Relaxed surfaces of K4Pd2GeSi9S24 (P4/n)

Miller indices refer to the conventional cell with roughly a = 7.9 Å, c = 34.9 Å. A slab's termination, or an adsorbate's site, needn't be the most stable one. Unless it was free, the lattice is the bulk crystal's, which may come from another functional.

A (100) slab (4 Ge, 16 K, 8 Pd, 96 S and 36 Si atoms), relaxed in r2SCAN with the first 68 atoms held:
160
Lattice="7.8729 0 0 0 34.9205 0 0 0 29.915" pbc="T T F"
S 7.133 7.702 11.947
S 7.104 13.277 11.907
S 7.096 18.855 11.898
S 7.117 24.431 11.92
S 7.177 29.978 11.926
S 7.141 33.408 11.936
Ge 5.905 0 12.989
K 1.968 0.664 12.989
Pd 5.905 3.192 12.989
K 1.968 5.674 12.989
Si 5.905 6.193 12.989
Si 5.905 9.09 12.989
Si 5.905 11.883 12.989
Si 5.905 14.672 12.989
Si 5.905 17.46 12.989
Si 5.905 20.249 12.989
Si 5.905 23.037 12.989
Si 5.905 25.831 12.989
K 1.968 28.217 12.989
Si 5.905 28.727 12.989
Pd 5.905 31.728 12.989
K 1.968 31.908 12.989
S 4.676 7.702 14.032
S 4.669 33.408 14.043
S 4.705 13.277 14.072
S 4.713 18.855 14.081
S 4.692 24.431 14.058
S 4.632 29.978 14.052
S 6.958 1.513 14.225
S 6.974 10.489 14.202
S 6.996 16.066 14.181
S 6.987 21.643 14.189
S 6.947 27.218 14.218
S 6.968 4.942 14.262
S 0.926 7.702 15.697
S 0.886 13.277 15.726
S 0.877 18.855 15.734
S 0.899 24.431 15.713
S 0.905 29.978 15.653
S 0.915 33.408 15.69
S 3.16 16.066 15.834
S 3.168 21.643 15.843
S 3.204 1.513 15.872
S 3.241 4.942 15.863
S 3.181 10.489 15.857
S 3.197 27.218 15.883
Ge 1.968 0 16.926
K 5.905 3.013 16.926
Pd 1.968 3.192 16.926
Si 1.968 6.193 16.926
K 5.905 6.703 16.926
Si 1.968 9.09 16.926
Si 1.968 11.883 16.926
Si 1.968 14.672 16.926
Si 1.968 17.46 16.926
Si 1.968 20.249 16.926
Si 1.968 23.037 16.926
Si 1.968 25.831 16.926
Si 1.968 28.727 16.926
K 5.905 29.246 16.926
Pd 1.968 31.728 16.926
K 5.905 34.256 16.926
S 0.732 1.513 17.979
S 0.695 4.942 17.989
S 0.756 10.489 17.995
S 0.777 16.066 18.017
S 0.769 21.643 18.008
S 0.74 27.218 17.968
S 1.021 7.71 7.69
S 0.928 13.316 7.769
S 0.947 18.883 7.808
S 0.988 24.443 7.763
S 0.931 33.415 7.839
S 3.209 10.528 7.95
S 3.153 27.307 7.942
S 0.809 30.034 7.873
S 3.301 1.508 8.01
S 3.384 4.977 7.963
S 3.213 16.082 7.98
S 3.247 21.645 7.956
Si 2.054 6.218 8.945
Ge 2.004 0.01 9.017
Pd 2.066 3.224 9.011
Si 1.972 9.109 8.968
Si 1.959 11.909 8.994
Si 1.973 14.696 9.022
Si 1.991 17.484 9.031
Si 2.016 20.274 9.027
Si 2.038 23.065 9
Si 2.018 25.864 8.991
K 5.929 6.85 9.06
Si 1.911 28.755 9.052
K 5.886 29.081 9.097
Pd 1.931 31.747 9.123
K 5.917 34.18 9.139
K 5.868 3.045 9.271
S 0.766 1.572 10.025
S 0.719 4.988 9.966
S 0.697 10.496 9.986
S 0.745 16.091 10.07
S 0.806 21.683 10.076
S 0.743 27.175 10.082
S 3.012 7.748 10.229
S 3.113 24.465 10.197
S 2.995 13.281 10.256
S 3.056 18.868 10.258
S 3.021 29.967 10.339
S 3.032 33.441 10.315
S 4.839 4.952 11.713
S 4.832 1.511 11.776
S 4.836 10.488 11.775
S 4.814 16.065 11.797
S 4.822 21.643 11.791
S 4.854 27.219 11.768
S 3.019 7.702 18.147
S 3.051 13.277 18.124
S 3.059 18.856 18.118
S 3.037 24.433 18.14
S 3.041 33.409 18.139
S 3.034 29.969 18.202
S 4.841 1.48 19.6
S 4.852 4.953 19.576
S 4.76 10.455 19.718
S 4.817 16.053 19.657
S 4.877 21.639 19.659
S 4.861 27.173 19.686
S 7.13 7.746 19.833
S 7.066 13.237 19.839
S 7.128 18.83 19.845
S 7.176 24.425 19.929
S 7.154 29.933 19.949
S 7.107 33.348 19.89
K 2.005 31.875 20.644
K 1.956 0.741 20.776
Pd 5.942 3.174 20.792
K 1.987 5.839 20.818
Si 5.962 6.166 20.863
Si 5.855 9.056 20.924
Si 5.835 11.856 20.915
Si 5.857 14.646 20.888
Si 5.882 17.436 20.884
Si 5.9 20.224 20.893
Si 5.914 23.012 20.921
Si 5.901 25.811 20.947
K 1.944 28.071 20.855
Pd 5.806 31.696 20.904
Ge 5.869 34.911 20.898
Si 5.819 28.703 20.97
S 4.66 18.839 21.935
S 4.572 33.412 21.905
S 7.064 4.887 22.042
S 4.72 7.614 21.973
S 4.626 13.275 21.959
S 4.664 24.392 21.965
S 4.489 29.943 21.952
S 6.941 1.506 22.076
S 6.926 16.038 22.107
S 6.945 21.605 22.146
S 6.885 10.477 22.152
S 6.852 27.21 22.225
